Relaxed structures from a DFT study of the step O-H* + HfCp(NMe2)3 → O-Hf(C5H5)(NMe2)2* + HNMe2 on α-cristobalite SiO2(101) with 4.9 single silanols per nm²

They can include metastable forms, forms that only their symmetry keeps from distorting, and reference structures, such as a clean host or a free molecule. Many lattices were held, and may come from another functional. Learned potentials proposed many of the starting structures, and made any amorphous part.

A slab (9 C, 32 H, 1 Hf, 2 N, 64 O and 32 Si atoms), relaxed in r2SCAN+rVV10 with the first 40 atoms held:
140
Lattice="12.8567 0 0 -2.0524 12.6918 0 0 0 23" pbc="T T F"
H 7.08 2.814 4.75
H 3.353 5.987 4.75
H -0.375 9.16 4.75
H 8.755 12.333 4.75
H 1.73 0.184 5.224
H 10.859 3.357 5.224
H 7.132 6.53 5.224
H 3.405 9.703 5.224
O 5.86 1.102 6.082
Si 6.589 2.542 6.105
O 2.133 4.275 6.082
Si 2.862 5.715 6.105
O 11.262 7.448 6.082
Si -0.866 8.888 6.105
O 7.535 10.621 6.082
Si 8.264 12.061 6.105
O 9.266 0.518 6.524
O 5.539 3.691 6.524
O 1.812 6.864 6.524
O 10.942 10.037 6.524
Si 2.254 0.294 6.593
O 0 2.816 6.648
Si 11.383 3.467 6.593
O 9.129 5.989 6.648
Si 7.656 6.64 6.593
O 5.402 9.162 6.648
Si 3.929 9.813 6.593
O 1.675 12.335 6.648
O 2.383 1.84 7.04
O 11.512 5.013 7.04
O 7.785 8.186 7.04
O 4.058 11.358 7.04
Si 5.232 0.017 7.095
Si 1.505 3.19 7.095
Si 10.634 6.363 7.095
Si 6.907 9.536 7.095
O 7.806 2.577 7.164
O 4.078 5.75 7.164
O 0.351 8.923 7.164
O 9.48 12.096 7.164
Si 9.109 1.721 7.602
O 10.409 2.678 7.616
Si 5.376 4.891 7.611
O 6.681 5.846 7.616
Si 1.649 8.064 7.604
O 2.955 9.017 7.618
Si 10.778 11.238 7.601
O -0.773 12.19 7.617
O 1.539 3.873 8.549
O 5.225 0.624 8.598
O 10.665 7.007 8.573
O 6.959 10.168 8.574
O 8.935 1.155 9.105
O 5.184 4.335 9.121
O 1.44 7.487 9.101
O 10.547 10.669 9.094
O 0.138 2.147 9.923
Si 0.878 3.59 9.984
O 9.182 5.354 9.975
Si 9.989 6.76 10.01
O 5.473 8.508 9.971
Si 6.271 9.921 10.004
Si 4.605 0.394 10.077
O 1.754 11.677 10.095
O -0.185 4.759 10.328
O 8.984 7.975 10.348
O 5.264 11.145 10.304
O 3.607 1.61 10.446
Si 9.423 1.381 10.634
Si 1.911 7.681 10.638
Si 11.058 10.866 10.618
Si 5.65 4.534 10.664
O -0.344 10.208 10.805
O 10.904 0.794 10.882
O 7.129 3.934 10.905
O 3.393 7.079 10.86
O 9.517 2.949 11.015
O -1.656 12.431 11.004
Si 12.462 1.146 11.089
O 2.045 3.644 11.091
Si 8.675 4.32 11.124
O 5.77 6.103 11.051
O 11.144 6.755 11.146
Si 4.93 7.48 11.108
O 2.023 9.232 11.057
O 5.802 0.403 11.171
O 7.413 9.931 11.15
Si 1.182 10.613 11.183
Si -0.398 5.873 11.486
Si 8.748 9.087 11.503
Si 5.09 12.244 11.485
O 8.385 0.584 11.58
Si 3.325 2.761 11.559
O 4.616 3.747 11.631
O 0.877 6.865 11.587
O 10.003 10.107 11.593
O -0.136 1.888 12.523
O 8.913 5.022 12.581
O 5.106 8.214 12.563
O 1.326 11.207 12.659
H 0.801 1.966 12.783
H 4.867 10.506 12.844
H 9.826 4.982 12.904
O -0.74 5.13 12.898
H 6.003 8.205 12.926
O 8.438 8.351 12.924
O 4.965 11.465 12.906
O 2.828 2.158 12.966
H -0.44 4.215 12.983
H 8.72 7.431 13.006
H 3.256 1.49 13.611
H 10.731 11.676 13.649
H 1.361 0.011 13.658
H 3.037 8.833 13.952
H 5.71 0.452 14.073
C -1.386 12.151 14.307
H 5.281 2.115 14.507
Hf 1.27 11.329 14.632
C 5.198 1.063 14.82
H 0.145 0.204 14.926
N 3.795 0.664 14.939
C 2.738 9.346 14.857
H 4.319 10.905 15.089
N -0.676 11.169 15.116
H 10.521 9.882 15.212
H 0.858 8.299 15.433
C 3.423 10.43 15.462
C 1.595 9.063 15.642
H 3.16 2.519 15.739
H 5.735 0.958 15.774
C -1.599 10.36 15.874
C 3.131 1.446 15.979
H 2.084 1.149 16.074
H -1.077 9.575 16.421
C 2.706 10.811 16.621
H 10.695 10.968 16.599
C 1.578 9.968 16.733
H 3.616 1.312 16.958
H 2.966 11.62 17.29
H 0.826 10.024 17.506

A slab (9 C, 32 H, 1 Hf, 2 N, 64 O and 32 Si atoms), relaxed in rev-vdW-DF2 with the first 40 atoms held:
140
Lattice="12.8567 0 0 -2.0524 12.6918 0 0 0 23" pbc="T T F"
H 7.08 2.814 4.75
H 3.353 5.987 4.75
H -0.375 9.16 4.75
H 8.755 12.333 4.75
H 1.73 0.184 5.224
H 10.859 3.357 5.224
H 7.132 6.53 5.224
H 3.405 9.703 5.224
O 5.86 1.102 6.082
Si 6.589 2.542 6.105
O 2.133 4.275 6.082
Si 2.862 5.715 6.105
O 11.262 7.448 6.082
Si -0.866 8.888 6.105
O 7.535 10.621 6.082
Si 8.264 12.061 6.105
O 9.266 0.518 6.524
O 5.539 3.691 6.524
O 1.812 6.864 6.524
O 10.942 10.037 6.524
Si 2.254 0.294 6.593
O 0 2.816 6.648
Si 11.383 3.467 6.593
O 9.129 5.989 6.648
Si 7.656 6.64 6.593
O 5.402 9.162 6.648
Si 3.929 9.813 6.593
O 1.675 12.335 6.648
O 2.383 1.84 7.04
O 11.512 5.013 7.04
O 7.785 8.186 7.04
O 4.058 11.358 7.04
Si 5.232 0.017 7.095
Si 1.505 3.19 7.095
Si 10.634 6.363 7.095
Si 6.907 9.536 7.095
O 7.806 2.577 7.164
O 4.078 5.75 7.164
O 0.351 8.923 7.164
O 9.48 12.096 7.164
Si 9.11 1.717 7.623
O 10.419 2.679 7.648
Si 5.377 4.886 7.634
O 6.69 5.847 7.648
Si 1.65 8.06 7.627
O 2.964 9.019 7.649
Si 10.778 11.234 7.623
O -0.763 12.19 7.649
O 5.224 0.63 8.612
O 1.543 3.885 8.558
O 10.669 7.017 8.584
O 6.962 10.179 8.585
O 8.922 1.14 9.135
O 1.429 7.474 9.133
O 10.528 10.657 9.125
O 5.171 4.319 9.152
O 0.146 2.129 9.935
Si 0.871 3.594 9.998
O 9.179 5.34 9.992
Si 9.979 6.764 10.027
O 5.474 8.494 9.99
Si 6.261 9.928 10.021
Si 4.593 0.397 10.1
O 1.752 11.661 10.124
O -0.22 4.759 10.334
O 5.231 11.15 10.315
O 8.949 7.979 10.357
O 3.57 1.613 10.46
Si 9.432 1.36 10.672
Si 5.657 4.51 10.705
Si 1.919 7.658 10.681
Si 11.063 10.841 10.656
O -0.338 10.148 10.824
O 10.917 0.741 10.909
O 7.139 3.878 10.935
O 3.405 7.028 10.895
Si 12.478 1.13 11.126
O 9.563 2.936 11.062
O 2.035 3.679 11.124
O 5.813 6.088 11.101
Si 4.946 7.463 11.149
O 2.061 9.216 11.117
O -1.614 12.413 11.057
O 5.787 0.431 11.217
Si 8.687 4.303 11.162
O 11.131 6.782 11.184
O 7.401 9.962 11.188
Si 1.185 10.592 11.228
Si -0.419 5.864 11.521
Si 8.726 9.082 11.541
Si 5.071 12.239 11.526
O 8.387 0.573 11.637
Si 3.303 2.759 11.601
O 0.879 6.844 11.646
O 4.619 3.732 11.694
O 10.005 10.089 11.655
O -0.13 1.898 12.563
O 8.915 5.023 12.629
O 5.12 8.215 12.612
O 1.294 11.197 12.717
H 0.822 1.97 12.828
O -0.788 5.096 12.93
H 4.88 10.467 12.874
O 4.927 11.441 12.949
O 2.774 2.143 13.006
H -0.493 4.165 12.999
H 9.84 4.985 12.952
H 8.669 7.391 13.033
H 6.026 8.179 12.983
O 8.382 8.322 12.96
H 3.208 1.476 13.677
H -0.767 12.665 13.715
H 10.647 11.628 13.753
H 3.005 8.8 14.033
H 5.673 0.482 14.127
C -1.449 12.117 14.392
H 5.232 2.147 14.597
Hf 1.236 11.313 14.699
C 5.152 1.081 14.891
C 2.706 9.327 14.94
H 0.091 0.182 15.021
N 3.746 0.671 15.004
H 4.297 10.897 15.148
N -0.716 11.143 15.197
H 10.479 9.843 15.335
H 0.82 8.278 15.535
C 3.396 10.423 15.533
C 1.561 9.052 15.735
H 3.1 2.524 15.83
H 5.695 0.961 15.852
C -1.625 10.335 15.984
C 3.076 1.44 16.057
H 2.022 1.135 16.152
H -1.089 9.552 16.536
C 2.68 10.817 16.695
H 10.675 10.955 16.717
C 1.548 9.973 16.82
H 3.566 1.295 17.042
H 2.946 11.637 17.363
H 0.795 10.035 17.603

A slab (9 C, 32 H, 1 Hf, 2 N, 64 O and 32 Si atoms), relaxed in PBEsol with the first 40 atoms held:
140
Lattice="12.8567 0 0 -2.0524 12.6918 0 0 0 23" pbc="T T F"
H 7.08 2.814 4.75
H 3.353 5.987 4.75
H -0.375 9.16 4.75
H 8.755 12.333 4.75
H 1.73 0.184 5.224
H 10.859 3.357 5.224
H 7.132 6.53 5.224
H 3.405 9.703 5.224
O 5.86 1.102 6.082
Si 6.589 2.542 6.105
O 2.133 4.275 6.082
Si 2.862 5.715 6.105
O 11.262 7.448 6.082
Si -0.866 8.888 6.105
O 7.535 10.621 6.082
Si 8.264 12.061 6.105
O 9.266 0.518 6.524
O 5.539 3.691 6.524
O 1.812 6.864 6.524
O 10.942 10.037 6.524
Si 2.254 0.294 6.593
O 0 2.816 6.648
Si 11.383 3.467 6.593
O 9.129 5.989 6.648
Si 7.656 6.64 6.593
O 5.402 9.162 6.648
Si 3.929 9.813 6.593
O 1.675 12.335 6.648
O 2.383 1.84 7.04
O 11.512 5.013 7.04
O 7.785 8.186 7.04
O 4.058 11.358 7.04
Si 5.232 0.017 7.095
Si 1.505 3.19 7.095
Si 10.634 6.363 7.095
Si 6.907 9.536 7.095
O 7.806 2.577 7.164
O 4.078 5.75 7.164
O 0.351 8.923 7.164
O 9.48 12.096 7.164
Si 9.113 1.72 7.619
O 10.416 2.682 7.635
Si 5.378 4.889 7.63
O 6.688 5.847 7.635
Si 1.652 8.063 7.622
O 2.961 9.02 7.637
Si 10.78 11.237 7.619
O -0.764 12.189 7.637
O 5.209 0.597 8.621
O 1.539 3.885 8.55
O 10.671 7.009 8.582
O 6.955 10.166 8.586
O 8.953 1.169 9.14
O 1.444 7.503 9.137
O 10.537 10.687 9.129
O 5.191 4.347 9.158
O 0.147 2.142 9.942
Si 0.87 3.604 9.99
O 9.142 5.37 9.984
Si 9.972 6.771 10.017
O 5.426 8.526 9.994
Si 6.248 9.934 10.019
Si 4.591 0.413 10.117
O 1.723 11.701 10.208
O -0.221 4.769 10.307
O 8.966 8.005 10.329
O 5.25 11.178 10.306
O 3.604 1.657 10.449
Si 9.426 1.413 10.684
Si 5.63 4.556 10.72
Si 1.886 7.69 10.695
Si 11.027 10.878 10.671
O -0.377 10.2 10.877
O 10.912 0.839 10.982
O 7.112 3.956 11.004
O 3.371 7.092 10.958
O 9.511 2.985 11.074
O 2.04 3.71 11.098
O 5.761 6.133 11.108
O 1.994 9.241 11.147
O -1.667 12.44 11.089
O 5.798 0.442 11.215
Si 12.483 1.184 11.162
Si 8.665 4.363 11.18
O 11.115 6.771 11.175
Si 4.915 7.514 11.172
O 7.38 9.945 11.187
Si 1.143 10.622 11.286
Si -0.434 5.856 11.5
Si 8.714 9.079 11.525
Si 5.085 12.26 11.516
O 8.385 0.603 11.63
Si 3.291 2.782 11.597
O 0.847 6.851 11.633
O 4.594 3.772 11.699
O 9.965 10.114 11.651
O -0.047 1.959 12.573
O 8.956 5.101 12.623
O 5.142 8.271 12.621
H 0.933 2.027 12.785
O 1.255 11.184 12.793
H -0.513 4.131 12.933
O -0.81 5.067 12.891
H 9.902 5.056 12.894
H 6.073 8.247 12.932
O 8.374 8.288 12.923
H 4.924 10.484 12.854
O 4.948 11.46 12.936
O 2.743 2.143 12.972
H 8.642 7.345 12.954
H -0.741 12.66 13.706
H 3.195 1.492 13.759
H 10.695 11.6 13.844
H 5.641 0.619 14.039
H 2.985 8.911 14.266
C -1.413 12.163 14.44
H 5.212 2.299 14.47
Hf 1.242 11.448 14.746
C 5.128 1.24 14.793
N 3.723 0.849 14.921
H 0.112 0.283 14.982
C 2.721 9.527 15.129
H 4.301 11.114 15.089
N -0.669 11.295 15.337
C 3.425 10.677 15.573
H 10.553 10.004 15.668
H 5.671 1.137 15.754
H 3.126 2.702 15.767
H 0.864 8.544 15.908
C 3.083 1.616 15.988
C 1.611 9.335 15.993
H 2.023 1.329 16.091
C -1.544 10.585 16.231
C 2.755 11.189 16.714
H -0.981 9.883 16.866
H 10.759 11.282 16.895
H 3.583 1.451 16.965
C 1.638 10.361 16.975
H 3.042 12.077 17.281
H 0.912 10.504 17.776
